Relaxed structures from a DFT study of interstitial H near the interface of monoclinic HfO2(001) on amorphous SiO2

They can include metastable forms and reference structures, such as a clean host or a free molecule. Learned potentials proposed many of the starting structures, and made any amorphous part.

A periodic cell (HHf50O178Si39, net moment 1 μB), relaxed in HSE06:
268
Lattice="11.4649 0 0 0.1224 11.5557 0 0 0 26.6217" pbc="T T T"
O 0.517 4.095 0.049
O 10.488 1.847 0.092
O 2.875 8.67 0.101
O 7.935 8.854 0.112
O 3.452 11.345 0.108
O 1.186 6.753 0.217
O 6.14 4.18 0.305
O 2.778 2.319 0.517
O 9.629 5.318 0.529
O 0.584 9.323 0.522
O 7.455 0.274 0.609
O 5.465 7.042 0.741
Hf 5.691 11.427 0.671
Hf 3.558 6.804 0.925
Hf 9.992 9.036 0.978
Hf 0.769 2.238 1.224
Hf 7.741 4.513 1.245
Hf 9.121 0.817 1.401
Hf 4.711 3.217 1.384
Hf 0.117 5.6 1.577
Hf 2.389 10.129 1.567
O 3.601 4.934 1.749
Hf 6.811 8.018 1.688
O 1.184 0.329 1.781
O 8.289 2.709 1.799
O 5.838 9.756 1.9
O 10.636 7.38 2.02
O 5.455 1.463 2.354
O 10.103 10.711 2.392
O 0.907 3.795 2.537
O 7.732 6.189 2.47
O 3.27 8.357 2.578
O 10.795 1.783 2.715
O 8.61 8.675 2.724
O 6.287 4.043 2.821
O 1.653 6.285 2.834
O 3.834 10.966 2.815
O 3.572 2.897 3.228
O 10.316 5.144 3.217
O 8.125 0.587 3.271
O 1.241 9.749 3.293
O 5.856 7.59 3.49
Hf 0.192 0.024 3.687
Hf 7.134 2.317 3.682
Hf 2.607 4.625 3.694
Hf 9.488 6.975 3.71
Hf 4.818 9.363 3.759
Hf 3.973 1.083 4.026
Hf 10.854 3.37 4.148
Hf 1.76 7.923 4.095
Hf 8.643 10.332 4.071
Hf 6.298 5.697 4.175
O 1.943 0.9 4.34
O 8.832 3.085 4.487
O 4.294 5.414 4.488
O 6.645 10.024 4.462
O 11.223 7.588 4.602
O 5.871 1.327 5.034
O 10.472 10.499 5.042
O 1.303 3.672 5.102
O 8.19 5.931 5.116
O 3.572 8.284 5.196
O 11.067 1.563 5.295
O 6.581 3.791 5.388
O 2.039 6.129 5.432
O 8.91 8.355 5.386
O 4.399 10.728 5.372
H 1.068 10.179 5.624
O 3.594 2.042 5.898
O 10.483 4.416 5.948
O 1.302 9.236 5.88
O 8.281 11.315 5.912
O 5.927 6.602 6.049
Hf 1.566 1.666 6.239
Hf 8.476 4.048 6.338
Hf 6.317 10.961 6.298
Hf 3.909 6.347 6.387
Hf 10.729 8.596 6.369
Hf 9.945 0.41 6.69
Hf 5.306 2.738 6.712
Hf 0.766 5.047 6.785
Hf 7.665 7.321 6.797
Hf 3.224 9.672 6.825
O 8.982 2.232 7.127
O 4.356 4.525 7.141
O 6.717 9.115 7.118
O 2.271 11.45 7.117
O 11.334 6.877 7.245
O 10.882 10.245 7.647
O 6.203 1.04 7.662
O 1.629 3.329 7.706
O 8.568 5.645 7.77
O 4.031 7.937 7.793
O 0.114 1.242 7.939
O 7.022 3.609 7.992
O 2.447 5.905 8.043
O 9.336 8.179 8.032
O 4.817 10.491 7.968
O 8.831 0.064 8.499
O 4.274 2.416 8.54
O 2.005 9.258 8.482
O 11.151 4.698 8.614
O 6.666 7.01 8.692
Hf 7.925 1.855 8.887
Hf 1.112 11.09 8.879
Hf 3.318 4.187 8.968
Hf 5.695 8.781 8.976
Hf 10.237 6.498 9.072
Hf 4.708 0.596 9.3
Hf 0.172 2.876 9.358
Hf 7.105 5.177 9.438
Hf 9.387 9.833 9.36
Hf 2.496 7.53 9.47
O 2.724 0.198 9.713
O 7.411 9.516 9.747
O 9.649 2.418 9.864
O 5.096 4.871 9.866
O 0.534 7.082 9.934
O 11.267 10.12 10.201
O 6.592 0.831 10.254
O 2.027 3.158 10.303
O 8.969 5.36 10.394
O 4.433 7.718 10.407
O 0.48 0.977 10.541
O 7.35 3.273 10.529
O 5.159 10.207 10.537
O 2.836 5.584 10.634
O 9.704 7.896 10.73
O 4.325 1.613 11.073
O 2.119 8.832 11.103
O 8.98 10.951 11.129
O 11.264 3.855 11.243
Hf 2.327 1.189 11.54
O 6.722 6.104 11.522
Hf 9.232 3.61 11.58
Hf 4.718 5.905 11.627
Hf 7.075 10.446 11.617
Hf 0.12 8.237 11.714
Hf 6.142 2.187 11.796
Hf 10.764 11.525 11.827
Hf 3.858 9.459 11.914
Hf 1.561 4.576 12.029
Hf 8.419 7.013 12.39
O 7.545 8.748 12.385
O 3.045 11.135 12.383
O 5.02 3.841 12.495
O 1.471 6.863 12.571
O 11.019 9.829 12.707
O 9.648 1.639 12.799
O 2.55 2.878 12.847
O 7.218 0.662 12.88
O 7.626 3.06 13.038
O 4.009 7.701 13.009
O 0.7 0.636 13.148
O 9.359 4.93 13.08
O 5.475 10.492 13.1
O 10.492 7.057 13.18
O 3.293 5.379 13.267
Si 4.006 3.09 13.544
O 4.786 1.584 13.604
Si 8.26 1.697 13.647
O 0.478 4.765 13.648
Si 2.722 6.869 13.591
Si 10.592 5.566 13.937
Si 5.04 0.038 14.243
O 1.606 9.801 14.267
O 8.082 6.911 14.368
Si 0.833 11.262 14.462
O 3.899 3.507 15.054
O 2.303 7.386 15.068
O 3.94 11.029 15.091
O 10.794 11.005 15.061
O 8.207 1.678 15.269
O 6.146 0.249 15.388
O 10.414 5.36 15.536
Si 1.616 8.78 15.538
O 8.972 9.094 15.559
O 1.524 0.389 15.707
Si 8.236 7.648 15.774
O 11.536 8.63 15.959
Si 10.359 9.758 16.012
Si 6.898 1.386 16.234
Si 2.903 11.107 16.307
O 6.006 2.739 16.435
O 6.781 7.85 16.421
Si 4.61 3.576 16.488
O 2.453 9.581 16.681
O 4.772 5.152 16.778
O 9.041 6.874 16.98
Si 10.264 5.829 17.073
O 3.536 2.954 17.508
O 10.242 10.307 17.509
O 3.403 0.309 17.575
O 0.165 6.542 17.564
O 7.212 0.778 17.696
O 4.583 7.705 17.653
Si 6.091 8.315 17.785
Si 4.208 6.147 17.929
O 6.323 9.901 17.873
O 2.631 5.992 18.134
O 10.023 4.669 18.221
Si 3.075 1.684 18.372
O 1.502 1.712 18.695
Si 7.038 11.084 18.713
Si 1.207 6.36 18.776
Si 10.069 10.583 19.075
O 6.662 7.697 19.184
O 4.988 5.661 19.254
O 10.745 0.375 19.442
O 8.473 10.69 19.371
O 1.325 7.714 19.628
O 3.975 1.725 19.693
Si 10.715 4.375 19.69
O 0.658 5.175 19.726
Si 0.389 1.466 19.849
O 10.753 9.389 19.933
O 5.958 11.394 19.87
O 11.022 2.83 19.998
Si 6.149 6.437 20.053
O 7.387 5.457 20.323
Si 0.733 8.915 20.501
O 1.827 10.119 20.456
Si 4.824 0.788 20.686
O 9.796 4.862 20.932
O 1.191 0.995 21.196
O 5.834 1.724 21.514
O 5.466 6.834 21.476
Si 8.329 5.016 21.556
Si 2.204 11.234 21.584
O 3.808 11.543 21.553
O 5.229 4.208 21.981
O 7.749 3.598 22.148
O 0.562 8.475 22.054
Si 6.246 3.01 22.371
Si 5.032 5.712 22.557
O 8.292 6.194 22.691
O 1.719 10.608 23.019
O 3.537 5.832 23.09
Si 0.749 9.335 23.409
O 5.994 5.853 23.848
O 6.051 2.488 23.9
O 10.774 9.814 23.938
Si 7.39 6.617 23.986
O 10.143 0.7 24.323
O 7.119 8.18 24.252
O 11.241 2.989 24.41
O 1.697 4.698 24.359
Si 3.209 5.188 24.547
O 8.282 10.418 24.493
O 3.525 1.441 24.594
O 1.334 8.423 24.606
O 10.698 5.504 24.759
Si 9.811 10.768 24.794
Si 4.799 2.445 24.897
O 4.128 3.901 24.921
Si 0.324 4.365 25.063
Si 11.096 1.618 25.202
O 8.14 6.037 25.304
Si 7.276 9.424 25.295
O 1.13 1.089 25.683
O 3.448 6.24 25.689
O 5.945 10.208 25.714
Si 9.678 6.224 25.776
Si 2.765 1.112 25.991
O 10.14 7.726 26.017
Si 1.379 8.235 26.204
O 5.206 1.847 26.367
O 9.976 10.767 26.41

A periodic cell (HHf50O178Si39, net moment 1 μB), relaxed in HSE06:
268
Lattice="11.4649 0 0 0.1224 11.5557 0 0 0 26.6217" pbc="T T T"
O 10.5 1.835 0.108
O 0.529 4.085 0.057
O 2.881 8.65 0.097
O 7.941 8.842 0.108
O 3.456 11.329 0.103
O 1.184 6.741 0.218
O 6.154 4.161 0.315
O 2.783 2.303 0.519
O 9.638 5.299 0.529
O 0.591 9.313 0.509
O 7.456 0.267 0.613
Hf 5.692 11.41 0.674
O 5.454 7.029 0.762
Hf 3.547 6.79 0.956
Hf 10.001 9.018 0.974
Hf 0.786 2.239 1.225
Hf 7.756 4.496 1.252
Hf 9.121 0.798 1.405
Hf 4.727 3.2 1.398
Hf 0.13 5.592 1.59
Hf 2.404 10.102 1.559
Hf 6.819 8.004 1.683
O 1.192 0.32 1.783
O 8.312 2.693 1.814
O 3.615 4.91 1.765
O 5.846 9.743 1.892
O 10.628 7.356 2.006
O 5.467 1.449 2.366
O 10.127 10.702 2.4
O 0.911 3.781 2.547
O 7.742 6.174 2.465
O 3.277 8.368 2.58
O 10.817 1.755 2.738
O 8.62 8.675 2.717
O 6.305 4.022 2.831
O 1.674 6.277 2.834
O 3.84 10.964 2.808
O 3.553 2.862 3.234
O 10.326 5.12 3.231
O 8.145 0.562 3.281
O 1.202 9.726 3.255
O 5.889 7.588 3.494
Hf 0.195 0.016 3.648
Hf 7.153 2.297 3.692
Hf 2.623 4.624 3.703
Hf 9.491 6.973 3.712
Hf 4.84 9.355 3.76
Hf 3.989 1.065 4.034
Hf 1.767 7.928 4.149
Hf 8.672 10.304 4.101
Hf 10.859 3.361 4.161
Hf 6.317 5.693 4.182
O 1.935 0.814 4.397
O 8.859 3.041 4.513
O 4.325 5.393 4.484
O 6.671 10.027 4.461
O 11.219 7.56 4.567
H 2.368 10.369 4.807
O 5.875 1.335 5.039
O 1.307 3.639 5.105
O 8.221 5.932 5.121
O 10.558 10.551 5.051
O 3.664 8.239 5.167
O 11.155 1.469 5.335
O 6.61 3.789 5.392
O 2.07 6.07 5.415
O 8.946 8.385 5.372
O 4.441 10.742 5.365
O 3.599 2.045 5.904
O 8.297 11.308 5.92
O 10.501 4.379 5.962
O 1.357 8.86 5.994
O 5.959 6.593 6.054
Hf 1.596 1.749 6.286
Hf 6.307 10.96 6.309
Hf 8.485 4.056 6.353
Hf 3.93 6.363 6.383
Hf 10.837 8.607 6.356
Hf 9.915 0.419 6.718
Hf 5.323 2.756 6.723
Hf 3.107 9.667 6.731
Hf 0.774 5.065 6.796
Hf 7.699 7.345 6.797
O 2.126 11.447 7.031
O 8.975 2.236 7.138
O 4.368 4.535 7.146
O 6.726 9.124 7.112
O 11.289 6.835 7.238
O 10.881 10.273 7.648
O 6.213 1.051 7.662
O 1.653 3.353 7.716
O 8.57 5.652 7.776
O 4.006 7.954 7.772
O 4.789 10.517 7.937
O 0.105 1.29 7.95
O 7.023 3.621 7.998
O 2.446 5.916 8.042
O 9.354 8.19 8.039
O 8.826 0.077 8.518
O 4.284 2.432 8.54
O 2.032 9.316 8.519
O 11.158 4.701 8.626
O 6.667 7.032 8.684
Hf 7.914 1.869 8.906
Hf 5.665 8.805 8.944
Hf 1.092 11.11 8.878
Hf 3.325 4.207 8.977
Hf 10.231 6.504 9.075
Hf 4.705 0.595 9.287
Hf 0.16 2.889 9.381
Hf 7.1 5.204 9.442
Hf 9.378 9.829 9.365
Hf 2.494 7.559 9.452
O 2.707 0.268 9.66
O 7.392 9.533 9.735
O 9.639 2.432 9.876
O 5.096 4.89 9.866
O 0.529 7.107 9.918
O 11.258 10.133 10.204
O 6.589 0.841 10.257
O 2.022 3.179 10.309
O 8.962 5.372 10.402
O 4.427 7.737 10.395
O 7.339 3.288 10.535
O 5.139 10.227 10.517
O 0.467 0.989 10.552
O 2.835 5.599 10.639
O 9.695 7.908 10.736
O 4.32 1.62 11.069
O 2.112 8.826 11.113
O 8.971 10.947 11.141
O 11.253 3.865 11.259
Hf 2.323 1.209 11.527
O 6.715 6.116 11.52
Hf 9.218 3.62 11.592
Hf 4.709 5.92 11.631
Hf 7.063 10.453 11.607
Hf 0.117 8.242 11.713
Hf 6.13 2.196 11.797
Hf 10.758 11.527 11.836
Hf 3.854 9.46 11.902
Hf 1.555 4.589 12.035
O 3.02 11.135 12.338
Hf 8.412 7.027 12.391
O 7.525 8.755 12.381
O 5.011 3.855 12.494
O 1.462 6.863 12.576
O 11.018 9.829 12.71
O 9.635 1.643 12.801
O 2.543 2.887 12.848
O 7.203 0.667 12.882
O 7.614 3.065 13.044
O 4.005 7.7 13.001
O 9.348 4.937 13.091
O 5.454 10.505 13.09
O 0.691 0.647 13.157
O 10.485 7.062 13.18
O 3.286 5.383 13.276
Si 3.997 3.106 13.545
O 4.781 1.599 13.6
Si 8.247 1.699 13.648
Si 2.716 6.875 13.592
O 0.471 4.771 13.656
Si 10.585 5.573 13.94
Si 5.032 0.052 14.236
O 1.602 9.818 14.272
O 8.074 6.921 14.371
Si 0.822 11.275 14.47
O 3.892 3.508 15.06
O 2.303 7.401 15.067
O 10.782 11.01 15.061
O 3.917 11.061 15.074
O 8.195 1.676 15.271
O 6.133 0.249 15.388
O 10.408 5.368 15.54
Si 1.617 8.795 15.54
O 8.969 9.094 15.569
O 1.504 0.398 15.724
Si 8.23 7.649 15.78
O 11.539 8.642 15.968
Si 10.355 9.764 16.017
Si 6.888 1.385 16.236
Si 2.897 11.123 16.305
O 5.999 2.738 16.44
O 6.774 7.851 16.426
Si 4.605 3.58 16.493
O 2.462 9.593 16.68
O 4.771 5.156 16.781
O 9.031 6.872 16.986
Si 10.257 5.83 17.077
O 3.533 2.967 17.52
O 10.236 10.318 17.512
O 3.406 0.322 17.57
O 0.155 6.547 17.571
O 7.204 0.775 17.697
O 4.577 7.706 17.661
Si 6.086 8.313 17.793
Si 4.202 6.147 17.933
O 6.322 9.898 17.882
O 2.623 5.993 18.13
O 10.022 4.666 18.222
Si 3.076 1.69 18.377
O 1.504 1.711 18.704
Si 7.035 11.083 18.718
Si 1.202 6.362 18.777
Si 10.066 10.587 19.079
O 6.655 7.691 19.191
O 4.977 5.659 19.261
O 8.471 10.695 19.377
O 10.744 0.376 19.45
O 1.326 7.714 19.631
O 3.977 1.726 19.699
Si 10.714 4.374 19.691
O 0.656 5.176 19.728
Si 0.389 1.466 19.857
O 10.751 9.388 19.93
O 5.955 11.392 19.875
O 11.024 2.831 20.005
Si 6.141 6.431 20.059
O 7.378 5.449 20.326
Si 0.73 8.915 20.501
O 1.824 10.119 20.459
Si 4.823 0.786 20.691
O 9.792 4.86 20.93
O 1.19 0.994 21.206
O 5.833 1.718 21.522
O 5.463 6.826 21.485
Si 8.326 5.011 21.556
Si 2.203 11.231 21.588
O 3.807 11.541 21.557
O 5.225 4.2 21.995
O 0.555 8.475 22.054
O 7.748 3.594 22.152
Si 6.247 3.004 22.38
Si 5.034 5.705 22.57
O 8.295 6.19 22.69
O 1.723 10.601 23.024
O 3.543 5.832 23.112
Si 0.753 9.327 23.411
O 6.06 2.478 23.909
O 6.002 5.842 23.856
Si 7.397 6.609 23.989
O 10.784 9.809 23.953
O 10.142 0.695 24.335
O 7.123 8.171 24.252
O 11.243 2.98 24.422
O 1.708 4.679 24.367
O 8.288 10.409 24.494
O 3.533 1.432 24.597
Si 3.217 5.177 24.565
O 1.341 8.404 24.599
O 10.71 5.495 24.763
Si 9.814 10.761 24.802
Si 4.807 2.434 24.906
O 4.139 3.891 24.933
Si 0.333 4.355 25.07
Si 11.1 1.608 25.212
O 8.149 6.029 25.304
Si 7.281 9.414 25.293
O 1.136 1.076 25.683
O 3.447 6.218 25.718
O 5.951 10.2 25.713
Si 9.686 6.211 25.779
Si 2.77 1.098 25.989
O 10.144 7.716 26.013
Si 1.384 8.219 26.197
O 5.21 1.835 26.376
O 9.974 10.761 26.419

A periodic cell (HHf50O178Si39, charge -1), relaxed in HSE06:
268
Lattice="11.4649 0 0 0.1224 11.5557 0 0 0 26.6217" pbc="T T T"
O 10.482 1.857 0.108
O 0.52 4.109 0.063
O 2.856 8.658 0.093
O 7.926 8.86 0.138
O 3.429 11.342 0.069
O 1.148 6.759 0.19
O 6.155 4.18 0.318
O 0.563 9.347 0.445
O 2.762 2.324 0.507
O 9.636 5.319 0.537
O 7.415 0.282 0.637
Hf 5.644 11.415 0.733
O 5.431 7.055 0.792
Hf 3.523 6.81 0.987
Hf 9.991 9.04 0.982
Hf 0.771 2.268 1.227
Hf 7.753 4.521 1.263
Hf 9.088 0.818 1.404
Hf 4.728 3.222 1.409
Hf 2.375 10.126 1.54
Hf 0.148 5.63 1.609
Hf 6.795 8.024 1.732
O 1.181 0.349 1.757
O 8.309 2.719 1.818
O 3.622 4.923 1.77
O 5.837 9.758 1.932
O 10.617 7.373 1.995
O 5.475 1.48 2.374
O 10.084 10.729 2.384
O 7.742 6.191 2.482
O 0.914 3.807 2.55
O 3.288 8.408 2.563
O 10.816 1.77 2.737
O 8.619 8.685 2.732
O 3.854 11.025 2.732
O 6.302 4.044 2.836
O 1.722 6.332 2.808
O 1.076 9.715 3.121
O 3.54 2.876 3.234
O 10.345 5.143 3.245
O 8.132 0.585 3.291
O 5.869 7.596 3.526
Hf 0.198 0.009 3.625
Hf 7.144 2.319 3.703
Hf 2.621 4.66 3.711
Hf 9.507 6.993 3.723
Hf 4.745 9.374 3.797
Hf 3.976 1.078 4.029
Hf 8.652 10.319 4.098
Hf 10.864 3.366 4.16
Hf 6.316 5.71 4.198
Hf 1.822 8.067 4.171
O 1.93 0.795 4.386
O 8.865 3.054 4.511
O 4.342 5.349 4.507
H 2.767 9.785 4.532
O 6.661 10.029 4.472
O 11.235 7.605 4.552
O 5.874 1.351 5.041
O 10.559 10.553 5.042
O 1.308 3.629 5.102
O 8.241 5.932 5.128
O 3.81 8.076 5.242
O 11.15 1.474 5.332
O 6.624 3.78 5.398
O 2.073 6.046 5.416
O 8.944 8.384 5.384
O 4.477 10.797 5.391
O 3.595 2.045 5.906
O 8.306 11.318 5.92
O 10.508 4.37 5.969
O 1.364 8.815 6.044
O 5.991 6.53 6.101
Hf 1.597 1.734 6.265
Hf 10.841 8.594 6.35
Hf 6.324 10.949 6.312
Hf 8.493 4.055 6.35
Hf 3.934 6.343 6.399
Hf 3.123 9.655 6.638
Hf 9.93 0.415 6.705
Hf 5.328 2.742 6.718
Hf 0.789 5.055 6.783
Hf 7.709 7.333 6.801
O 2.115 11.419 6.99
O 8.986 2.232 7.141
O 6.735 9.108 7.12
O 4.38 4.499 7.17
O 11.274 6.81 7.228
O 10.884 10.265 7.641
O 6.226 1.046 7.67
O 1.658 3.341 7.717
O 8.579 5.641 7.789
O 4.014 7.941 7.803
O 0.118 1.278 7.944
O 4.798 10.506 7.934
O 7.033 3.614 8.002
O 2.449 5.902 8.048
O 9.364 8.181 8.047
O 8.835 0.07 8.516
O 4.287 2.407 8.546
O 2.058 9.314 8.501
O 11.166 4.69 8.637
O 6.681 7.028 8.706
Hf 1.112 11.083 8.85
Hf 7.922 1.861 8.898
Hf 5.663 8.795 8.935
Hf 3.332 4.187 8.97
Hf 10.241 6.491 9.067
Hf 4.717 0.575 9.277
Hf 0.17 2.874 9.369
Hf 7.106 5.195 9.437
Hf 2.508 7.565 9.43
Hf 9.383 9.825 9.352
O 2.716 0.258 9.652
O 7.399 9.531 9.735
O 9.648 2.421 9.881
O 5.103 4.88 9.872
O 0.535 7.115 9.902
O 11.264 10.12 10.194
O 6.599 0.828 10.26
O 2.026 3.161 10.312
O 8.965 5.366 10.414
O 4.432 7.726 10.412
O 0.476 0.976 10.543
O 7.347 3.277 10.536
O 5.145 10.216 10.518
O 2.838 5.581 10.639
O 9.699 7.895 10.744
O 4.33 1.603 11.072
O 2.117 8.829 11.104
O 8.979 10.939 11.142
O 11.261 3.857 11.262
Hf 2.332 1.198 11.511
O 6.718 6.108 11.532
Hf 9.227 3.615 11.586
Hf 4.712 5.917 11.621
Hf 7.071 10.442 11.599
Hf 0.124 8.241 11.696
Hf 6.138 2.187 11.789
Hf 10.767 11.522 11.818
Hf 3.855 9.453 11.897
Hf 1.562 4.577 12.025
O 3.027 11.13 12.345
Hf 8.42 7.017 12.377
O 7.536 8.746 12.383
O 5.015 3.842 12.493
O 1.464 6.863 12.565
O 11.038 9.83 12.705
O 9.642 1.631 12.804
O 2.546 2.876 12.846
O 7.206 0.658 12.884
O 7.621 3.058 13.043
O 3.999 7.71 13.018
O 9.359 4.927 13.096
O 5.461 10.492 13.092
O 0.694 0.646 13.15
O 10.491 7.059 13.184
O 3.291 5.384 13.272
Si 4.001 3.092 13.536
O 4.783 1.587 13.608
Si 8.252 1.691 13.642
Si 2.712 6.872 13.586
O 0.487 4.772 13.659
Si 10.597 5.57 13.936
Si 5.033 0.04 14.232
O 1.602 9.81 14.272
O 8.075 6.916 14.37
Si 0.821 11.267 14.454
O 3.894 3.51 15.05
O 2.285 7.388 15.066
O 3.923 11.048 15.081
O 10.78 11.01 15.051
O 8.195 1.671 15.269
O 6.131 0.24 15.391
O 10.417 5.367 15.541
Si 1.609 8.786 15.537
O 8.962 9.099 15.566
O 1.501 0.388 15.715
Si 8.229 7.65 15.772
O 11.531 8.646 15.973
Si 10.349 9.77 16.008
Si 6.885 1.381 16.228
Si 2.89 11.111 16.299
O 5.995 2.735 16.437
O 6.777 7.854 16.432
Si 4.6 3.575 16.483
O 2.456 9.582 16.679
O 4.763 5.149 16.786
O 9.034 6.879 16.983
Si 10.259 5.837 17.073
O 3.522 2.957 17.503
O 10.223 10.338 17.499
O 3.387 0.311 17.573
O 0.156 6.552 17.574
O 7.199 0.778 17.695
O 4.575 7.702 17.657
Si 6.081 8.315 17.793
Si 4.198 6.144 17.935
O 6.307 9.902 17.887
O 2.621 5.993 18.143
O 10.016 4.679 18.226
Si 3.063 1.687 18.367
O 1.49 1.721 18.695
Si 7.025 11.09 18.717
Si 1.198 6.37 18.784
Si 10.057 10.599 19.066
O 6.643 7.701 19.198
O 4.975 5.662 19.263
O 10.73 0.39 19.445
O 8.462 10.699 19.373
O 1.323 7.726 19.633
O 3.964 1.732 19.688
Si 10.701 4.389 19.698
O 0.644 5.191 19.739
Si 0.378 1.479 19.851
O 10.747 9.398 19.908
O 5.951 11.408 19.876
O 11.014 2.844 20.003
Si 6.129 6.442 20.069
O 7.371 5.467 20.337
Si 0.721 8.931 20.494
O 1.816 10.135 20.45
Si 4.814 0.804 20.689
O 9.778 4.87 20.938
O 1.181 1.008 21.196
O 5.818 1.744 21.515
O 5.442 6.84 21.488
O 3.675 0 21.551
Si 8.314 5.031 21.572
Si 2.193 11.245 21.584
O 5.209 4.22 22.001
O 0.529 8.501 22.044
O 7.732 3.613 22.161
Si 6.23 3.023 22.39
Si 5.018 5.724 22.584
O 8.282 6.214 22.698
O 1.709 10.617 23.013
O 3.53 5.858 23.128
Si 0.732 9.348 23.408
O 6.045 2.488 23.912
O 5.996 5.86 23.859
Si 7.388 6.629 24.009
O 10.768 9.839 23.951
O 10.113 0.719 24.334
O 7.105 8.186 24.282
O 11.217 3.007 24.426
O 1.698 4.688 24.37
O 8.264 10.418 24.504
O 3.517 1.463 24.588
Si 3.203 5.196 24.583
O 1.335 8.411 24.572
O 10.702 5.521 24.766
Si 9.789 10.784 24.808
Si 4.795 2.453 24.919
O 4.139 3.916 24.925
Si 0.32 4.377 25.079
Si 11.076 1.631 25.213
O 8.143 6.029 25.31
Si 7.26 9.433 25.332
O 1.115 1.096 25.656
O 3.43 6.23 25.739
O 5.928 10.212 25.749
Si 9.679 6.231 25.793
Si 2.747 1.121 25.979
O 10.113 7.745 26.002
Si 1.366 8.234 26.176
O 5.189 1.855 26.386
O 9.945 10.79 26.42
